Relaxed structures: P63/mmc Ta2GaC(0001) on Fm-3m TaN(100)

8 cells of Ta2GaC(0001) on 7 of TaN(100), with [11-20] along [011]; the film is strained by +1.2% and +0.2% in the plane and −0.6% along its normal. The learned potential PET-MAD placed the film on the substrate, for up to three pairs of terminations. DFT then relaxed up to 6 Å on each side of the interface, with the rest of the substrate held and the rest of the film rigid, and the same atoms of each slab alone.

The interface (16 C, 16 Ga, 42 N and 74 Ta atoms), relaxed in r2SCAN+rVV10:
148
Lattice="3.1032 0 0 0 21.7221 0 0 0 40.32" pbc="T T F"
N 2.826 3.003 7.449
N 2.826 6.106 7.449
N 2.826 9.209 7.449
N 2.826 12.312 7.449
N 2.826 15.415 7.449
N 2.826 18.518 7.449
N 2.826 21.622 7.449
Ta 1.272 1.448 7.81
Ta 1.272 4.551 7.81
Ta 1.272 7.654 7.81
Ta 1.272 10.757 7.81
Ta 1.272 13.86 7.81
Ta 1.272 16.963 7.81
Ta 1.272 20.067 7.81
Ta 2.865 3.025 9.735
Ta 2.865 6.128 9.735
Ta 2.865 9.231 9.735
Ta 2.865 12.334 9.735
Ta 2.865 15.437 9.735
Ta 2.865 18.54 9.735
Ta 2.865 21.644 9.735
N 1.314 1.476 9.986
N 1.314 4.58 9.986
N 1.314 7.683 9.986
N 1.314 10.786 9.986
N 1.314 13.889 9.986
N 1.314 16.992 9.986
N 1.314 20.095 9.986
N 2.802 3.011 11.99
N 2.802 6.114 11.99
N 2.802 9.217 11.99
N 2.802 12.32 11.99
N 2.802 15.423 11.99
N 2.802 18.526 11.99
N 2.802 21.629 11.99
Ta 1.259 1.462 12.201
Ta 1.259 4.565 12.201
Ta 1.259 7.668 12.201
Ta 1.259 10.771 12.201
Ta 1.259 13.874 12.201
Ta 1.259 16.978 12.201
Ta 1.259 20.081 12.201
Ta 2.915 3.262 14.169
Ta 2.963 6.218 14.241
Ta 3.023 9.367 14.194
Ta 3.028 12.27 14.21
Ta 2.981 15.402 14.233
Ta 2.911 18.579 14.191
N 1.343 1.597 14.253
N 1.438 7.797 14.289
N 1.447 13.838 14.325
Ta 2.888 21.649 14.308
N 1.395 16.987 14.434
N 1.356 20.084 14.503
N 1.388 4.705 14.576
N 1.467 10.821 14.591
N 2.925 3.012 16.349
Ta 1.372 1.389 16.355
Ta 1.337 7.653 16.402
Ta 1.361 13.916 16.447
N 2.938 15.471 16.44
N 2.926 18.571 16.363
N 2.915 6.105 16.529
N 2.938 9.239 16.471
N 2.956 12.335 16.462
Ta 1.373 17.11 16.679
N 2.928 21.52 16.677
Ta 1.358 4.523 16.79
Ta 1.398 10.779 16.827
Ta 1.374 19.971 16.997
N 1.383 1.724 18.416
N 1.402 7.686 18.462
N 1.407 13.765 18.51
N 1.402 16.53 18.543
Ta 2.957 9.177 18.816
Ta 2.934 0.323 18.929
Ta 2.931 3.207 18.933
Ta 2.946 6.247 18.912
N 1.39 4.741 19.047
Ta 2.947 12.205 19.016
N 1.401 10.702 19.091
N 1.385 20.503 19.111
Ta 2.951 15.183 19.235
Ta 1.395 18.422 19.418
Ta 1.394 4.815 21.235
Ta 1.403 10.44 21.243
Ta 1.393 20.978 21.309
Ta 2.948 2.024 21.494
Ta 2.953 7.561 21.488
Ta 2.955 13.061 21.608
Ta 1.4 15.713 21.68
Ta 2.95 18.335 21.703
C 1.397 2.995 22.622
C 2.95 5.693 22.627
C 1.402 8.503 22.604
C 2.947 0.223 22.681
C 2.954 11.165 22.687
C 1.402 13.888 22.829
C 2.951 16.578 22.916
C 1.397 19.314 22.852
Ta 2.95 3.909 23.847
Ta 1.398 1.185 23.91
Ta 1.399 6.614 23.874
Ta 2.953 9.343 23.863
Ta 1.401 12.02 23.96
Ta 2.949 20.262 23.976
Ta 2.953 14.759 24.059
Ta 1.4 17.516 24.082
Ga 2.951 2.119 26.099
Ga 1.399 4.835 26.099
Ga 2.951 7.55 26.099
Ga 1.399 10.265 26.099
Ga 2.951 12.98 26.099
Ga 1.399 15.696 26.099
Ga 2.951 18.411 26.099
Ga 1.399 21.126 26.099
Ta 1.401 1.201 28.243
Ta 2.952 3.916 28.243
Ta 1.401 6.631 28.243
Ta 2.952 9.346 28.243
Ta 1.401 12.062 28.243
Ta 2.952 14.777 28.243
Ta 1.401 17.492 28.243
Ta 2.952 20.207 28.243
C 2.955 0.293 29.487
C 1.403 3.008 29.487
C 2.955 5.723 29.487
C 1.403 8.439 29.487
C 2.955 11.154 29.487
C 1.403 13.869 29.487
C 2.955 16.584 29.487
C 1.403 19.3 29.487
Ta 2.956 2.101 30.713
Ta 1.404 4.816 30.713
Ta 2.956 7.532 30.713
Ta 1.404 10.247 30.713
Ta 2.956 12.962 30.713
Ta 1.404 15.677 30.713
Ta 2.956 18.393 30.713
Ta 1.404 21.108 30.713
Ga 1.401 1.195 32.823
Ga 2.953 3.91 32.823
Ga 1.401 6.625 32.823
Ga 2.953 9.34 32.823
Ga 1.401 12.056 32.823
Ga 2.953 14.771 32.823
Ga 1.401 17.486 32.823
Ga 2.953 20.201 32.823

The strained slab of P63/mmc Ta2GaC(0001) alone (16 C, 16 Ga and 32 Ta atoms), relaxed in r2SCAN+rVV10:
64
Lattice="3.1032 0 0 0 21.7221 0 0 0 25.6" pbc="T T F"
Ta 2.871 2.077 7.192
Ta 1.32 4.792 7.192
Ta 2.871 7.507 7.192
Ta 1.32 10.222 7.192
Ta 2.871 12.938 7.192
Ta 1.32 15.653 7.192
Ta 2.871 18.368 7.192
Ta 1.32 21.084 7.191
C 2.871 0.263 8.349
C 1.32 2.978 8.349
C 2.871 5.694 8.349
C 1.32 8.409 8.349
C 2.871 11.124 8.349
C 1.32 13.84 8.349
C 2.871 16.555 8.349
C 1.32 19.27 8.349
Ta 1.32 1.167 9.584
Ta 2.871 3.882 9.584
Ta 1.32 6.598 9.584
Ta 2.871 9.313 9.584
Ta 1.32 12.028 9.584
Ta 2.871 14.744 9.584
Ta 1.32 17.459 9.584
Ta 2.871 20.174 9.584
Ga 2.871 2.088 11.739
Ga 1.319 4.803 11.739
Ga 2.871 7.519 11.739
Ga 1.319 10.234 11.739
Ga 2.871 12.949 11.739
Ga 1.319 15.664 11.739
Ga 2.871 18.38 11.739
Ga 1.319 21.095 11.739
Ta 1.321 1.169 13.883
Ta 2.872 3.885 13.883
Ta 1.321 6.6 13.883
Ta 2.872 9.315 13.883
Ta 1.321 12.03 13.883
Ta 2.872 14.746 13.883
Ta 1.321 17.461 13.883
Ta 2.872 20.176 13.883
C 2.875 0.262 15.127
C 1.323 2.977 15.127
C 2.875 5.692 15.127
C 1.323 8.407 15.127
C 2.875 11.123 15.127
C 1.323 13.838 15.127
C 2.875 16.553 15.127
C 1.323 19.268 15.127
Ta 2.876 2.07 16.352
Ta 1.324 4.785 16.352
Ta 2.876 7.5 16.352
Ta 1.324 10.216 16.352
Ta 2.876 12.931 16.352
Ta 1.324 15.646 16.352
Ta 2.876 18.361 16.352
Ta 1.324 21.077 16.352
Ga 1.321 1.163 18.463
Ga 2.873 3.879 18.463
Ga 1.321 6.594 18.463
Ga 2.873 9.309 18.463
Ga 1.321 12.024 18.463
Ga 2.873 14.74 18.463
Ga 1.321 17.455 18.463
Ga 2.873 20.17 18.463
